Relaxed surfaces of NaPd6Si4 (P-6m2)

Miller indices refer to the conventional cell with roughly a = 7.3 Å, c = 3.7 Å. A slab's termination, or an adsorbate's site, needn't be the most stable one. Unless it was free, the lattice is the bulk crystal's, which may come from another functional.

A (0001) slab (2 Na, 12 Pd and 8 Si atoms), relaxed in RPBE with the first 11 atoms held:
22
Lattice="7.2702 0 0 -3.6351 6.2962 0 0 0 20.5213" pbc="T T F"
Si 2.295 1.325 6.074
Si 4.975 1.325 6.074
Si 3.635 3.646 6.074
Pd 0 2.399 6.293
Pd -1.557 5.096 6.293
Pd 1.557 5.096 6.293
Na 0 0 8.06
Pd 3.635 0.438 8.06
Pd 2.197 2.929 8.06
Pd 5.074 2.929 8.06
Si 0 4.197 8.06
Pd 0 2.468 9.911
Pd -1.498 5.062 9.911
Pd 1.498 5.062 9.911
Si 2.093 1.208 10.009
Si 5.177 1.208 10.009
Si 3.635 3.88 10.009
Pd 3.635 0.415 11.69
Pd 2.177 2.94 11.69
Pd 5.093 2.94 11.69
Si 0 4.197 11.736
Na 0 0 12.104

A (0001) slab (2 Na, 12 Pd and 8 Si atoms), relaxed in RPBE with the first 11 atoms held:
22
Lattice="7.2702 0 0 -3.6351 6.2962 0 0 0 20.5213" pbc="T T F"
Na 0 0 5.94
Si 0 4.197 6.24
Pd 3.635 0.44 6.344
Pd 2.198 2.928 6.344
Pd 5.072 2.928 6.344
Si 2.088 1.205 8.06
Si 5.182 1.205 8.06
Pd 0 2.502 8.06
Si 3.635 3.885 8.06
Pd -1.468 5.045 8.06
Pd 1.468 5.045 8.06
Pd 3.635 0.454 9.938
Pd 2.21 2.921 9.938
Pd 5.06 2.921 9.938
Na 0 0 10.011
Si 0 4.197 10.035
Pd 0 2.392 11.739
Pd -1.564 5.1 11.739
Pd 1.564 5.1 11.739
Si 2.299 1.327 11.944
Si 4.971 1.327 11.944
Si 3.635 3.641 11.944

A (0001) slab with OH added as an adsorbate (1 H, 2 Na, 1 O, 12 Pd and 8 Si atoms), relaxed in RPBE with the first 11 atoms held:
24
Lattice="7.2702 0 0 -3.6351 6.2962 0 0 0 20.5213" pbc="T T F"
Si 2.295 1.325 6.074
Si 4.975 1.325 6.074
Si 3.635 3.646 6.074
Pd 0 2.399 6.293
Pd -1.557 5.096 6.293
Pd 1.557 5.096 6.293
Na 0 0 8.06
Pd 3.635 0.438 8.06
Pd 2.197 2.929 8.06
Pd 5.074 2.929 8.06
Si 0 4.197 8.06
Si 2.095 1.208 9.978
Si 5.176 1.208 9.978
Pd 0 2.486 9.975
Si 3.635 3.875 9.977
Pd -1.497 5.056 9.968
Pd 1.497 5.056 9.968
Pd 3.636 0.434 11.668
Pd 2.226 2.905 11.657
Pd 5.046 2.905 11.657
Si 0.001 4.188 11.874
Na -0.002 0.033 12.067
O 0.004 3.943 13.586
H 0.001 4.768 14.1

A (0001) slab with OH added as an adsorbate (1 H, 2 Na, 1 O, 12 Pd and 8 Si atoms), relaxed in RPBE with the first 11 atoms held:
24
Lattice="7.2702 0 0 -3.6351 6.2962 0 0 0 20.5213" pbc="T T F"
Na 0 0 5.94
Si 0 4.197 6.24
Pd 3.635 0.44 6.344
Pd 2.198 2.928 6.344
Pd 5.072 2.928 6.344
Si 2.088 1.205 8.06
Si 5.182 1.205 8.06
Pd 0 2.502 8.06
Si 3.635 3.885 8.06
Pd -1.468 5.045 8.06
Pd 1.468 5.045 8.06
Pd 3.652 0.449 9.948
Pd 2.198 2.927 9.89
Pd 5.071 2.91 9.946
Na 7.231 0.022 10
Si -0.023 4.209 10.042
Pd 0.018 2.384 11.705
Pd -1.618 5.131 11.718
Pd 1.579 5.084 11.706
Si 2.301 1.358 11.883
Si 3.61 3.62 11.884
Si 4.95 1.334 12.207
O 5.08 1.246 13.902
H 5.887 0.791 14.199
